Relaxed structures from a DFT study of these cases:
- Ti (P63/mmc)
- pseudomorphic Ti on Mo(100)

They can include metastable forms and reference structures, such as a clean host or a free molecule. Learned potentials proposed many of the starting structures, and made any amorphous part.

Whole layers (Mo10Ti, net moment 0.6 μB), relaxed in r2SCAN+rVV10 with the first 2 atoms held:
11
Lattice="3.1433 0 0 0 3.1433 0 0 0 36.1" pbc="T T F"
Mo 0 0 2
Mo 1.572 1.572 3.572
Mo 0 0 5.135
Mo 1.571 1.571 6.693
Mo 3.143 3.143 8.288
Mo 1.571 1.571 9.838
Mo 3.143 3.143 11.438
Mo 1.571 1.571 12.966
Mo 3.143 3.143 14.591
Mo 1.572 1.572 16.133
Ti 0.003 0.003 17.612

Whole layers (Mo10Ti), relaxed in PBEsol with the first 2 atoms held:
11
Lattice="3.1296 0 0 0 3.1296 0 0 0 35.9426" pbc="T T F"
Mo 0 0 1.991
Mo 1.565 1.565 3.556
Mo 0 0 5.11
Mo 1.565 1.565 6.661
Mo 0 0 8.247
Mo 1.565 1.565 9.792
Mo 0 0 11.383
Mo 1.565 1.565 12.904
Mo 0 0 14.526
Mo 1.565 1.565 16.061
Ti 0.001 0.001 17.524

Whole layers (Mo10Ti), relaxed in rev-vdW-DF2 with the first 2 atoms held:
11
Lattice="3.1486 0 0 0 3.1486 0 0 0 36.161" pbc="T T F"
Mo 0 0 2.003
Mo 1.574 1.574 3.578
Mo 0 0 5.144
Mo 1.574 1.574 6.703
Mo 0 0 8.299
Mo 1.574 1.574 9.852
Mo 0 0 11.454
Mo 1.574 1.574 12.983
Mo 0 0 14.615
Mo 1.575 1.575 16.16
Ti 0.001 0.001 17.635

Whole layers (Mo10Ti), relaxed in RPBE with the first 2 atoms held:
11
Lattice="3.1749 0 0 0 3.1749 0 0 0 36.4628" pbc="T T F"
Mo 0 0 2.02
Mo 1.587 1.587 3.608
Mo 0 0 5.189
Mo 1.587 1.587 6.759
Mo 0 0 8.369
Mo 1.587 1.587 9.934
Mo 0 0 11.551
Mo 1.587 1.587 13.093
Mo 0 0 14.736
Mo 1.588 1.588 16.294
Ti 0 0 17.788

Whole layers (Mo10Ti2, net moment 0.9 μB), relaxed in r2SCAN+rVV10 with the first 2 atoms held:
12
Lattice="3.1433 0 0 0 3.1433 0 0 0 36.1" pbc="T T F"
Mo 0 0 2
Mo 1.572 1.572 3.572
Mo 0 0 5.135
Mo 1.572 1.572 6.695
Mo 0 0 8.286
Mo 1.571 1.571 9.837
Mo 0 0 11.438
Mo 1.571 1.571 12.974
Mo 3.143 3.143 14.588
Mo 1.571 1.571 16.103
Ti 3.142 3.142 17.702
Ti 1.57 1.57 19.337

Whole layers (Mo10Ti2), relaxed in PBEsol with the first 2 atoms held:
12
Lattice="3.1296 0 0 0 3.1296 0 0 0 35.9426" pbc="T T F"
Mo 0 0 1.991
Mo 1.565 1.565 3.556
Mo 0 0 5.108
Mo 1.565 1.565 6.664
Mo 0 0 8.243
Mo 1.565 1.565 9.789
Mo 0 0 11.38
Mo 1.565 1.565 12.913
Mo 3.129 3.129 14.512
Mo 1.564 1.564 16.032
Ti 3.129 3.129 17.611
Ti 1.564 1.564 19.217

Whole layers (Mo10Ti2), relaxed in rev-vdW-DF2 with the first 2 atoms held:
12
Lattice="3.1486 0 0 0 3.1486 0 0 0 36.161" pbc="T T F"
Mo 0 0 2.003
Mo 1.574 1.574 3.578
Mo 0.001 0.001 5.143
Mo 1.575 1.575 6.705
Mo 0.001 0.001 8.296
Mo 1.576 1.576 9.848
Mo 0.002 0.002 11.451
Mo 1.576 1.576 12.992
Mo 0.002 0.002 14.603
Mo 1.577 1.577 16.131
Ti 0.003 0.003 17.719
Ti 1.577 1.577 19.337

Whole layers (Mo10Ti2), relaxed in RPBE with the first 2 atoms held:
12
Lattice="3.1749 0 0 0 3.1749 0 0 0 36.4628" pbc="T T F"
Mo 0 0 2.02
Mo 1.587 1.587 3.608
Mo 0 0 5.187
Mo 1.587 1.587 6.761
Mo 0 0 8.366
Mo 1.587 1.587 9.931
Mo 0 0 11.549
Mo 1.587 1.587 13.101
Mo 0 0 14.73
Mo 1.587 1.587 16.262
Ti 0 0 17.886
Ti 1.587 1.587 19.545

Whole layers (Mo10Ti3, net moment 0.5 μB), relaxed in r2SCAN+rVV10 with the first 2 atoms held:
13
Lattice="3.1433 0 0 0 3.1433 0 0 0 36.1" pbc="T T F"
Mo 0 0 2
Mo 1.572 1.572 3.572
Mo 0 0 5.136
Mo 1.572 1.572 6.696
Mo 0 0 8.29
Mo 1.572 1.572 9.839
Mo 0 0 11.44
Mo 1.572 1.572 12.976
Mo 0 0 14.592
Mo 1.573 1.573 16.114
Ti 0.003 0.003 17.685
Ti 1.576 1.576 19.521
Ti 0.004 0.004 21.146

Whole layers (Mo10Ti3), relaxed in PBEsol with the first 2 atoms held:
13
Lattice="3.1296 0 0 0 3.1296 0 0 0 35.9426" pbc="T T F"
Mo 0 0 1.991
Mo 1.565 1.565 3.556
Mo 0 0 5.11
Mo 1.565 1.565 6.664
Mo 0 0 8.249
Mo 1.565 1.565 9.793
Mo 0 0 11.386
Mo 1.565 1.565 12.913
Mo 0 0 14.526
Mo 1.565 1.565 16.039
Ti 0 0 17.601
Ti 1.565 1.565 19.357
Ti 0 0 20.933

Whole layers (Mo10Ti3), relaxed in rev-vdW-DF2 with the first 2 atoms held:
13
Lattice="3.1486 0 0 0 3.1486 0 0 0 36.161" pbc="T T F"
Mo 0 0 2.003
Mo 1.574 1.574 3.578
Mo 0 0 5.145
Mo 1.574 1.574 6.706
Mo 0 0 8.302
Mo 1.574 1.574 9.852
Mo 0 0 11.457
Mo 1.574 1.574 12.991
Mo 0 0 14.615
Mo 1.574 1.574 16.138
Ti 0 0 17.709
Ti 1.574 1.574 19.473
Ti 0 0 21.058

Whole layers (Mo10Ti3), relaxed in RPBE with the first 2 atoms held:
13
Lattice="3.1749 0 0 0 3.1749 0 0 0 36.4628" pbc="T T F"
Mo 0 0 2.02
Mo 1.587 1.587 3.608
Mo 0 0 5.189
Mo 1.587 1.587 6.762
Mo 0 0 8.372
Mo 1.587 1.587 9.934
Mo 0 0 11.554
Mo 1.587 1.587 13.1
Mo 0 0 14.74
Mo 1.588 1.588 16.272
Ti 0 0 17.869
Ti 1.588 1.588 19.701
Ti 0 0 21.332

Whole layers (Mo10Ti, net moment 0.7 μB), relaxed in r2SCAN+rVV10 with the first 2 atoms held:
11
Lattice="3.1433 0 0 0 3.1433 0 0 0 36.1" pbc="T T F"
Mo 0 0 2
Mo 1.572 1.572 3.572
Mo 0 0 5.121
Mo 1.572 1.572 6.705
Mo 0.001 0.001 8.271
Mo 1.573 1.573 9.854
Mo 0.001 0.001 11.409
Mo 1.573 1.573 13.008
Mo 0.001 0.001 14.53
Ti 1.573 1.573 16.144
Mo 0.001 0.001 17.631

Whole layers (Mo10Ti, net moment 0.7 μB), relaxed in PBEsol with the first 2 atoms held:
11
Lattice="3.1296 0 0 0 3.1296 0 0 0 35.9426" pbc="T T F"
Mo 0 0 1.991
Mo 1.565 1.565 3.556
Mo 0 0 5.099
Mo 1.565 1.565 6.671
Mo 0 0 8.236
Mo 1.565 1.565 9.803
Mo 0 0 11.362
Mo 1.565 1.565 12.935
Mo 0 0 14.471
Ti 1.564 1.564 16.059
Mo 3.129 3.129 17.486

Whole layers (Mo10Ti, net moment 0.7 μB), relaxed in rev-vdW-DF2 with the first 2 atoms held:
11
Lattice="3.1486 0 0 0 3.1486 0 0 0 36.161" pbc="T T F"
Mo 0 0 2.003
Mo 1.574 1.574 3.578
Mo 0 0 5.133
Mo 1.574 1.574 6.713
Mo 0 0 8.287
Mo 1.574 1.574 9.864
Mo 0 0 11.432
Mo 1.574 1.574 13.015
Mo 3.148 3.148 14.56
Ti 1.574 1.574 16.158
Mo 3.148 3.148 17.601

Whole layers (Mo10Ti, net moment 1.2 μB), relaxed in RPBE with the first 2 atoms held:
11
Lattice="3.1749 0 0 0 3.1749 0 0 0 36.4628" pbc="T T F"
Mo 0 0 2.02
Mo 1.587 1.587 3.608
Mo 0 0 5.175
Mo 1.587 1.587 6.769
Mo 3.174 3.174 8.354
Mo 1.587 1.587 9.947
Mo 3.174 3.174 11.523
Mo 1.587 1.587 13.131
Mo 3.174 3.174 14.674
Ti 1.586 1.586 16.303
Mo 3.174 3.174 17.794
